Relaxed structures from a DFT study of interstitial H at the threading edge (a-type) dislocation in GaN (P63mc)

They can include metastable forms and reference structures, such as a clean host or a free molecule. Learned potentials proposed many of the starting structures, and made any amorphous part.

The defect in the dipole's cell (Ga340HN340, charge -1), relaxed in r2SCAN:
681
Lattice="27.1054 0 -0.0001 1.511 27.6512 -0.0001 0 0 10.3674" pbc="T T T"
Ga 19.52 1.544 0
Ga 16.191 1.605 0
Ga 22.856 1.596 0
Ga 12.819 1.77 0.002
Ga 26.247 1.757 0.001
Ga 2.555 1.94 0.002
Ga 9.425 1.951 0.002
Ga 5.995 2.127 -0.001
Ga 17.883 4.288 -0.001
Ga 21.16 4.277 -0.001
Ga 4.121 4.737 0.003
Ga 7.867 4.755 0.004
Ga 19.523 7.013 -0.001
Ga 16.337 7.074 -0.001
Ga 10.044 7.401 -0.001
Ga 17.976 9.81 0.001
Ga 21.074 9.778 0
Ga 14.911 9.94 0.002
Ga 24.163 9.853 0.001
Ga 27.195 10.041 0.002
Ga 11.897 10.129 0.003
Ga 16.491 12.686 0
Ga 13.501 12.895 0.001
Ga 10.527 13.122 0.003
Ga 4.453 13.263 0.001
Ga 7.516 13.284 0.002
Ga 12.077 15.862 0.003
Ga 2.901 15.97 0.002
Ga 9.046 16.013 0.005
Ga 5.972 16.053 0.004
Ga 13.677 18.608 0.003
Ga 1.296 18.684 0.002
Ga 10.613 18.748 0.006
Ga 4.389 18.796 0.004
Ga 7.507 18.816 0.005
Ga 15.448 21.309 0.007
Ga 26.615 21.352 0.001
Ga 2.698 21.497 0.002
Ga 9.103 21.547 0.004
Ga 12.288 21.457 0.004
Ga 5.902 21.563 0.003
Ga 21.021 23.653 0.006
Ga 17.503 23.9 0.003
Ga 24.568 23.927 0.001
Ga 14.121 24.093 0.002
Ga 27.968 24.116 0
Ga 10.797 24.238 0.002
Ga 4.206 24.253 0.001
Ga 7.505 24.293 0.002
Ga 19.344 26.474 -0.001
Ga 22.717 26.477 -0.001
Ga 15.934 26.664 0.003
Ga 26.145 26.67 0.002
Ga 12.547 26.847 0.003
Ga 2.448 26.851 0.002
Ga 5.836 27.002 0.001
Ga 9.173 27 0.001
N 17.977 9.815 1.946
N 21.077 9.78 1.944
N 24.17 9.858 1.944
N 14.906 9.951 1.949
N 11.878 10.143 1.948
N 27.211 10.05 1.944
N 3.036 10.373 1.926
N 8.943 10.416 1.928
N 5.989 10.649 1.904
N 19.526 12.562 1.933
N 22.574 12.583 1.932
N 16.501 12.701 1.942
N 25.585 12.771 1.938
N 13.508 12.913 1.946
N 1.438 13.064 1.938
N 10.532 13.133 1.942
N 4.44 13.291 1.932
N 7.527 13.312 1.934
N 21.038 15.295 1.904
N 18.041 15.424 1.93
N 24.029 15.468 1.926
N 15.078 15.682 1.942
N 26.981 15.779 1.938
N 12.083 15.878 1.945
N 2.891 15.988 1.941
N 9.057 16.03 1.944
N 5.972 16.067 1.943
N 19.57 18.1 1.901
N 22.493 18.12 1.897
N 16.679 18.44 1.93
N 25.38 18.496 1.928
N 13.671 18.623 1.946
N 1.299 18.696 1.943
N 4.39 18.802 1.948
N 7.51 18.822 1.95
N 10.615 18.759 1.949
N 18.537 21.157 1.941
N 23.517 21.18 1.937
N 19.521 1.526 1.966
N 16.193 1.584 1.967
N 22.856 1.571 1.966
N 12.816 1.749 1.967
N 26.251 1.73 1.966
N 2.561 1.916 1.969
N 9.419 1.931 1.97
N 5.994 2.094 1.976
N 17.882 4.276 1.962
N 21.163 4.262 1.961
N 24.47 4.334 1.962
N 14.588 4.37 1.963
N 0.729 4.497 1.965
N 11.242 4.536 1.967
N 4.168 4.71 1.974
N 7.818 4.729 1.976
N 19.524 7.008 1.955
N 22.732 7.03 1.955
N 16.324 7.072 1.956
N 25.953 7.143 1.956
N 13.122 7.21 1.958
N 2.092 7.359 1.954
N 9.893 7.412 1.956
N 5.212 7.795 1.955
N 6.781 7.806 1.956
N 15.448 21.309 1.961
N 26.619 21.349 1.954
N 2.701 21.491 1.954
N 9.105 21.544 1.957
N 12.29 21.456 1.957
N 5.905 21.557 1.956
N 21.032 23.623 1.98
N 17.491 23.889 1.97
N 24.577 23.905 1.966
N 14.117 24.072 1.964
N 27.972 24.091 1.961
N 4.206 24.233 1.962
N 10.797 24.221 1.963
N 7.506 24.278 1.963
N 19.348 26.452 1.971
N 22.716 26.453 1.971
N 15.932 26.64 1.968
N 26.148 26.64 1.966
N 2.449 26.822 1.965
N 12.546 26.823 1.967
N 5.832 26.976 1.968
N 9.176 26.977 1.969
Ga 19.906 19.941 2.424
Ga 22.151 19.96 2.436
Ga 17.851 0.662 2.592
Ga 21.191 0.661 2.592
Ga 14.471 0.825 2.595
Ga 24.586 0.823 2.594
Ga 0.889 1.005 2.596
Ga 11.083 1.008 2.596
Ga 4.308 1.177 2.593
Ga 7.679 1.179 2.594
Ga 16.219 3.433 2.593
Ga 19.52 3.373 2.593
Ga 22.828 3.418 2.593
Ga 12.883 3.588 2.595
Ga 26.183 3.566 2.594
Ga 2.482 3.754 2.599
Ga 9.499 3.772 2.599
Ga 5.995 3.971 2.6
Ga 17.91 6.12 2.594
Ga 21.134 6.105 2.593
Ga 14.688 6.214 2.594
Ga 24.371 6.176 2.593
Ga 0.526 6.333 2.593
Ga 11.451 6.377 2.594
Ga 3.817 6.533 2.595
Ga 8.176 6.554 2.596
Ga 19.52 8.85 2.594
Ga 16.404 8.916 2.596
Ga 22.648 8.87 2.594
Ga 25.755 8.981 2.596
Ga 13.325 9.055 2.598
Ga 1.7 9.186 2.599
Ga 10.293 9.245 2.6
Ga 4.611 9.552 2.593
Ga 7.379 9.569 2.593
Ga 21.057 11.613 2.59
Ga 17.981 11.652 2.592
Ga 24.129 11.693 2.592
Ga 14.946 11.798 2.595
Ga 27.152 11.895 2.593
Ga 11.947 11.996 2.595
Ga 3.008 12.196 2.594
Ga 8.974 12.239 2.595
Ga 5.989 12.405 2.595
Ga 19.514 14.386 2.582
Ga 22.572 14.406 2.581
Ga 16.498 14.539 2.591
Ga 25.585 14.606 2.588
Ga 13.524 14.765 2.592
Ga 1.44 14.897 2.592
Ga 10.529 14.967 2.595
Ga 4.449 15.096 2.596
Ga 7.508 15.117 2.597
Ga 21.034 17.098 2.557
Ga 18.053 17.254 2.576
Ga 24.02 17.294 2.577
Ga 15.126 17.534 2.587
Ga 26.945 17.618 2.587
Ga 12.11 17.717 2.595
Ga 2.869 17.811 2.595
Ga 5.955 17.888 2.596
Ga 9.05 17.854 2.597
Ga 16.949 20.261 2.593
Ga 25.117 20.31 2.593
Ga 1.142 20.519 2.592
Ga 13.832 20.454 2.595
Ga 4.319 20.629 2.593
Ga 10.679 20.589 2.595
Ga 7.503 20.651 2.594
Ga 19.137 22.896 2.589
Ga 22.921 22.922 2.586
Ga 15.745 23.121 2.588
Ga 26.332 23.159 2.585
Ga 2.572 23.317 2.589
Ga 12.422 23.284 2.591
Ga 5.867 23.389 2.592
Ga 9.14 23.377 2.592
Ga 21.03 25.523 2.587
Ga 17.592 25.713 2.594
Ga 24.477 25.728 2.593
Ga 14.199 25.9 2.595
Ga 27.891 25.917 2.593
Ga 4.17 26.069 2.593
Ga 7.505 26.118 2.593
Ga 10.832 26.059 2.593
N 17.913 6.124 4.547
N 21.128 6.111 4.547
N 14.712 6.214 4.547
N 24.347 6.18 4.546
N 0.446 6.324 4.543
N 11.535 6.364 4.544
N 3.561 6.491 4.524
N 8.438 6.511 4.525
N 19.517 8.841 4.539
N 16.405 8.904 4.54
N 22.643 8.862 4.538
N 13.342 9.039 4.54
N 25.74 8.968 4.536
N 1.662 9.165 4.534
N 10.334 9.221 4.536
N 4.54 9.537 4.505
N 7.454 9.554 4.506
N 17.969 11.631 4.532
N 21.057 11.595 4.53
N 24.14 11.673 4.53
N 14.938 11.779 4.537
N 27.159 11.878 4.533
N 11.942 11.974 4.539
N 3.006 12.189 4.525
N 8.979 12.231 4.528
N 5.99 12.368 4.515
N 19.501 14.351 4.515
N 22.588 14.373 4.514
N 16.49 14.525 4.529
N 25.595 14.594 4.526
N 13.514 14.743 4.537
N 1.449 14.885 4.531
N 10.521 14.954 4.536
N 4.456 15.078 4.53
N 7.501 15.1 4.532
N 21.04 17.015 4.474
N 18.078 17.247 4.506
N 24 17.289 4.504
N 15.139 17.515 4.535
N 26.932 17.607 4.531
N 12.112 17.705 4.541
N 2.865 17.802 4.537
N 9.046 17.844 4.541
N 5.952 17.881 4.539
N 20.246 19.864 4.491
N 21.821 19.874 4.495
N 17.11 20.247 4.546
N 24.962 20.301 4.542
N 28.198 20.519 4.547
N 4.303 20.633 4.547
N 10.692 20.589 4.549
N 7.501 20.654 4.548
N 17.846 0.691 4.56
N 21.196 0.692 4.56
N 14.47 0.85 4.559
N 24.586 0.853 4.557
N 0.888 1.034 4.559
N 11.083 1.032 4.56
N 4.313 1.21 4.564
N 7.674 1.21 4.565
N 19.519 3.391 4.555
N 22.827 3.439 4.554
N 16.219 3.45 4.555
N 12.889 3.603 4.556
N 26.176 3.586 4.555
N 2.469 3.769 4.562
N 9.512 3.783 4.564
N 5.995 4.031 4.576
N 13.884 20.449 4.551
N 19.202 22.937 4.562
N 22.867 22.959 4.557
N 15.77 23.134 4.557
N 26.31 23.174 4.553
N 2.564 23.334 4.553
N 12.429 23.297 4.555
N 5.865 23.404 4.553
N 9.14 23.39 4.554
N 21.032 25.57 4.566
N 17.599 25.738 4.563
N 24.472 25.754 4.56
N 14.201 25.923 4.559
N 27.888 25.944 4.557
N 4.173 26.097 4.558
N 7.504 26.139 4.558
N 10.829 26.083 4.559
Ga 4.885 7.714 5.089
Ga 7.111 7.729 5.09
Ga 19.52 1.545 5.184
Ga 16.191 1.606 5.185
Ga 22.857 1.597 5.184
Ga 12.821 1.768 5.186
Ga 26.246 1.754 5.185
Ga 2.554 1.938 5.185
Ga 9.427 1.949 5.186
Ga 5.995 2.125 5.183
Ga 17.883 4.289 5.183
Ga 21.161 4.277 5.183
Ga 14.595 4.383 5.182
Ga 24.462 4.352 5.182
Ga 0.708 4.51 5.18
Ga 11.265 4.545 5.18
Ga 4.121 4.737 5.186
Ga 7.867 4.754 5.188
Ga 19.522 7.014 5.183
Ga 22.718 7.036 5.182
Ga 16.336 7.075 5.183
Ga 25.908 7.146 5.181
Ga 13.169 7.209 5.181
Ga 1.944 7.352 5.182
Ga 10.044 7.401 5.183
Ga 17.975 9.811 5.185
Ga 21.073 9.777 5.184
Ga 14.913 9.944 5.186
Ga 24.163 9.854 5.185
Ga 27.193 10.045 5.185
Ga 11.898 10.13 5.187
Ga 3.012 10.374 5.182
Ga 8.97 10.415 5.183
Ga 5.99 10.573 5.171
Ga 19.52 12.552 5.182
Ga 22.579 12.573 5.182
Ga 16.498 12.697 5.183
Ga 25.588 12.767 5.182
Ga 13.503 12.897 5.185
Ga 1.444 13.056 5.183
Ga 10.528 13.123 5.186
Ga 4.452 13.264 5.185
Ga 7.516 13.285 5.186
Ga 21.038 15.269 5.177
Ga 18.054 15.431 5.177
Ga 24.019 15.472 5.175
Ga 15.08 15.667 5.183
Ga 26.982 15.768 5.182
Ga 12.081 15.863 5.188
Ga 2.897 15.972 5.187
Ga 9.048 16.014 5.189
Ga 5.97 16.054 5.188
Ga 19.651 18.106 5.161
Ga 22.415 18.119 5.158
Ga 16.732 18.416 5.189
Ga 25.332 18.476 5.186
Ga 13.698 18.605 5.189
Ga 1.276 18.682 5.187
Ga 10.622 18.747 5.19
Ga 4.381 18.795 5.188
Ga 7.507 18.815 5.189
Ga 18.853 21.095 5.184
Ga 23.213 21.124 5.172
Ga 15.563 21.286 5.181
Ga 26.515 21.334 5.178
Ga 12.329 21.45 5.186
Ga 2.665 21.491 5.184
Ga 9.114 21.545 5.187
Ga 5.895 21.56 5.186
Ga 21.029 23.682 5.192
Ga 17.523 23.885 5.191
Ga 24.549 23.907 5.188
Ga 14.138 24.077 5.186
Ga 27.954 24.103 5.184
Ga 4.2 24.247 5.185
Ga 10.804 24.231 5.186
Ga 7.506 24.289 5.186
Ga 19.346 26.48 5.185
Ga 22.717 26.483 5.184
Ga 15.939 26.657 5.188
Ga 26.14 26.663 5.186
Ga 2.444 26.846 5.186
Ga 12.551 26.841 5.187
Ga 5.835 26.998 5.185
Ga 9.174 26.996 5.185
N 19.521 1.526 7.149
N 26.251 1.729 7.149
N 17.882 4.276 7.145
N 21.163 4.262 7.145
N 24.47 4.334 7.146
N 14.588 4.37 7.147
N 0.729 4.496 7.149
N 19.524 7.008 7.138
N 22.732 7.03 7.138
N 16.324 7.072 7.14
N 25.953 7.143 7.139
N 13.122 7.21 7.142
N 2.092 7.359 7.138
N 9.893 7.412 7.14
N 5.212 7.795 7.138
N 6.781 7.806 7.139
N 17.977 9.816 7.13
N 21.077 9.78 7.128
N 24.17 9.858 7.128
N 14.906 9.951 7.132
N 11.878 10.143 7.132
N 27.211 10.05 7.127
N 3.036 10.374 7.11
N 8.943 10.416 7.112
N 5.989 10.649 7.088
N 19.526 12.563 7.117
N 22.574 12.584 7.116
N 16.501 12.701 7.123
N 25.585 12.771 7.12
N 13.508 12.913 7.13
N 1.438 13.064 7.122
N 10.532 13.133 7.125
N 4.44 13.291 7.116
N 7.527 13.312 7.117
N 21.038 15.297 7.098
N 18.042 15.426 7.106
N 24.029 15.468 7.105
N 15.078 15.683 7.127
N 26.981 15.78 7.122
N 12.084 15.879 7.129
N 2.891 15.988 7.124
N 9.057 16.03 7.128
N 5.972 16.067 7.127
N 19.571 18.106 7.063
N 22.495 18.124 7.063
N 16.683 18.44 7.123
N 25.379 18.496 7.119
N 13.674 18.622 7.13
N 1.298 18.695 7.126
N 4.39 18.802 7.131
N 7.51 18.822 7.133
N 10.616 18.759 7.133
N 18.576 21.145 7.095
N 23.487 21.167 7.088
N 15.46 21.308 7.123
N 26.612 21.35 7.121
N 2.698 21.491 7.133
N 9.106 21.544 7.138
N 12.295 21.455 7.135
N 5.904 21.557 7.137
N 14.118 24.07 7.146
N 27.972 24.089 7.144
N 4.206 24.232 7.145
N 10.798 24.22 7.146
N 7.506 24.277 7.146
N 26.147 26.639 7.15
N 2.448 26.821 7.148
N 12.547 26.822 7.15
N 16.193 1.584 7.151
N 22.856 1.571 7.15
N 12.816 1.748 7.151
N 2.561 1.916 7.152
N 9.42 1.93 7.153
N 5.994 2.094 7.16
N 11.243 4.536 7.15
N 4.167 4.71 7.158
N 7.818 4.729 7.159
N 21.034 23.623 7.171
N 17.494 23.882 7.154
N 24.576 23.898 7.151
N 19.349 26.451 7.156
N 22.715 26.452 7.156
N 15.933 26.639 7.151
N 5.832 26.976 7.151
N 9.176 26.976 7.152
Ga 21.035 17.11 7.742
Ga 22.154 19.946 7.705
Ga 17.851 0.66 7.777
Ga 21.191 0.66 7.776
Ga 14.471 0.824 7.778
Ga 24.585 0.822 7.777
Ga 0.889 1.005 7.779
Ga 11.083 1.008 7.779
Ga 4.308 1.177 7.777
Ga 7.679 1.178 7.777
Ga 16.219 3.432 7.777
Ga 19.52 3.373 7.777
Ga 22.828 3.418 7.777
Ga 12.883 3.588 7.778
Ga 26.183 3.566 7.778
Ga 2.482 3.754 7.782
Ga 9.499 3.772 7.783
Ga 5.995 3.971 7.783
Ga 17.91 6.12 7.777
Ga 21.134 6.105 7.777
Ga 14.688 6.214 7.778
Ga 24.371 6.176 7.776
Ga 0.526 6.333 7.776
Ga 11.451 6.377 7.777
Ga 3.817 6.532 7.778
Ga 8.176 6.554 7.78
Ga 19.52 8.85 7.778
Ga 16.404 8.916 7.78
Ga 22.648 8.87 7.778
Ga 25.755 8.981 7.78
Ga 13.325 9.055 7.781
Ga 1.7 9.185 7.782
Ga 10.293 9.245 7.783
Ga 4.611 9.552 7.777
Ga 7.379 9.569 7.777
Ga 21.057 11.614 7.774
Ga 17.981 11.652 7.776
Ga 24.13 11.694 7.775
Ga 14.946 11.798 7.778
Ga 27.152 11.894 7.776
Ga 11.947 11.996 7.779
Ga 3.008 12.196 7.778
Ga 8.974 12.239 7.779
Ga 5.989 12.405 7.779
Ga 19.511 14.388 7.768
Ga 22.574 14.407 7.768
Ga 16.499 14.54 7.773
Ga 25.584 14.606 7.77
Ga 13.524 14.765 7.777
Ga 1.441 14.897 7.776
Ga 10.529 14.967 7.779
Ga 4.449 15.096 7.78
Ga 7.508 15.117 7.781
Ga 18.062 17.255 7.768
Ga 24.015 17.294 7.761
Ga 15.126 17.533 7.778
Ga 26.946 17.618 7.775
Ga 12.111 17.718 7.779
Ga 2.869 17.811 7.778
Ga 5.955 17.889 7.779
Ga 9.051 17.854 7.78
Ga 19.883 19.919 7.784
Ga 16.957 20.269 7.774
Ga 25.111 20.318 7.761
Ga 1.139 20.521 7.768
Ga 13.838 20.456 7.77
Ga 4.318 20.63 7.774
Ga 10.68 20.59 7.775
Ga 7.504 20.651 7.776
Ga 19.137 22.882 7.787
Ga 22.923 22.906 7.779
Ga 15.743 23.118 7.772
Ga 26.334 23.157 7.769
Ga 2.572 23.316 7.772
Ga 12.422 23.283 7.773
Ga 5.867 23.389 7.775
Ga 9.14 23.377 7.775
Ga 21.031 25.519 7.775
Ga 17.593 25.71 7.777
Ga 24.477 25.724 7.774
Ga 14.199 25.899 7.776
Ga 27.891 25.916 7.775
Ga 4.17 26.069 7.775
Ga 7.505 26.118 7.776
Ga 10.832 26.058 7.776
N 17.847 0.687 9.745
N 21.194 0.688 9.744
N 14.468 0.855 9.742
N 24.587 0.858 9.741
N 0.889 1.038 9.742
N 11.081 1.037 9.744
N 4.313 1.213 9.747
N 7.673 1.213 9.748
N 16.219 3.45 9.739
N 19.519 3.39 9.738
N 22.827 3.438 9.738
N 12.889 3.605 9.739
N 26.176 3.587 9.738
N 2.469 3.771 9.746
N 9.512 3.784 9.747
N 17.913 6.123 9.731
N 21.127 6.11 9.73
N 14.712 6.214 9.731
N 24.347 6.18 9.729
N 0.446 6.324 9.726
N 11.534 6.364 9.728
N 3.561 6.491 9.707
N 8.438 6.511 9.708
N 19.517 8.841 9.722
N 16.405 8.903 9.723
N 22.642 8.861 9.721
N 13.34 9.036 9.723
N 25.74 8.967 9.72
N 1.664 9.163 9.717
N 10.333 9.221 9.72
N 4.54 9.536 9.689
N 7.454 9.553 9.689
N 17.97 11.63 9.716
N 21.057 11.596 9.713
N 24.139 11.673 9.714
N 14.933 11.771 9.72
N 27.164 11.871 9.716
N 11.94 11.972 9.722
N 3.007 12.187 9.709
N 8.979 12.23 9.711
N 5.991 12.367 9.699
N 19.5 14.355 9.7
N 22.588 14.378 9.7
N 16.473 14.504 9.711
N 25.61 14.577 9.708
N 13.506 14.738 9.721
N 1.456 14.88 9.714
N 10.518 14.952 9.72
N 4.459 15.076 9.714
N 7.501 15.098 9.715
N 21.037 17.057 9.665
N 18.021 17.196 9.692
N 24.054 17.249 9.688
N 15.108 17.507 9.72
N 26.962 17.599 9.715
N 12.097 17.701 9.724
N 2.879 17.798 9.72
N 9.041 17.842 9.724
N 5.956 17.879 9.722
N 19.715 19.817 9.678
N 22.352 19.844 9.669
N 16.892 20.271 9.72
N 25.148 20.318 9.713
N 1.156 20.521 9.724
N 13.808 20.453 9.728
N 4.322 20.632 9.728
N 10.667 20.589 9.73
N 7.499 20.653 9.73
N 22.915 22.954 9.749
N 15.739 23.15 9.743
N 26.336 23.187 9.739
N 2.574 23.339 9.737
N 12.415 23.304 9.739
N 5.867 23.406 9.736
N 9.136 23.392 9.737
N 17.59 25.749 9.744
N 24.48 25.767 9.741
N 14.193 25.935 9.741
N 27.894 25.954 9.739
N 4.175 26.101 9.741
N 7.504 26.142 9.741
N 10.825 26.088 9.742
N 5.995 4.032 9.759
N 19.152 22.936 9.754
N 21.032 25.553 9.753
H 21.325 20.037 9.866
Ga 4.885 7.713 10.273
Ga 7.111 7.729 10.274
Ga 21.035 15.291 10.348
Ga 19.579 18.105 10.341
Ga 22.481 18.088 10.348
Ga 14.595 4.382 10.366
Ga 24.462 4.351 10.365
Ga 0.708 4.51 10.364
Ga 11.264 4.545 10.364
Ga 22.717 7.036 10.366
Ga 25.907 7.146 10.364
Ga 13.169 7.207 10.365
Ga 1.945 7.351 10.365
Ga 3.013 10.373 10.365
Ga 8.97 10.414 10.366
Ga 5.991 10.573 10.355
Ga 19.521 12.554 10.365
Ga 22.577 12.576 10.365
Ga 25.593 12.757 10.366
Ga 1.446 13.054 10.366
Ga 18.032 15.409 10.363
Ga 24.039 15.452 10.361
Ga 15.073 15.663 10.364
Ga 26.989 15.763 10.363
Ga 16.702 18.425 10.35
Ga 25.367 18.479 10.355
Ga 18.611 21.094 10.356
Ga 23.473 21.149 10.361
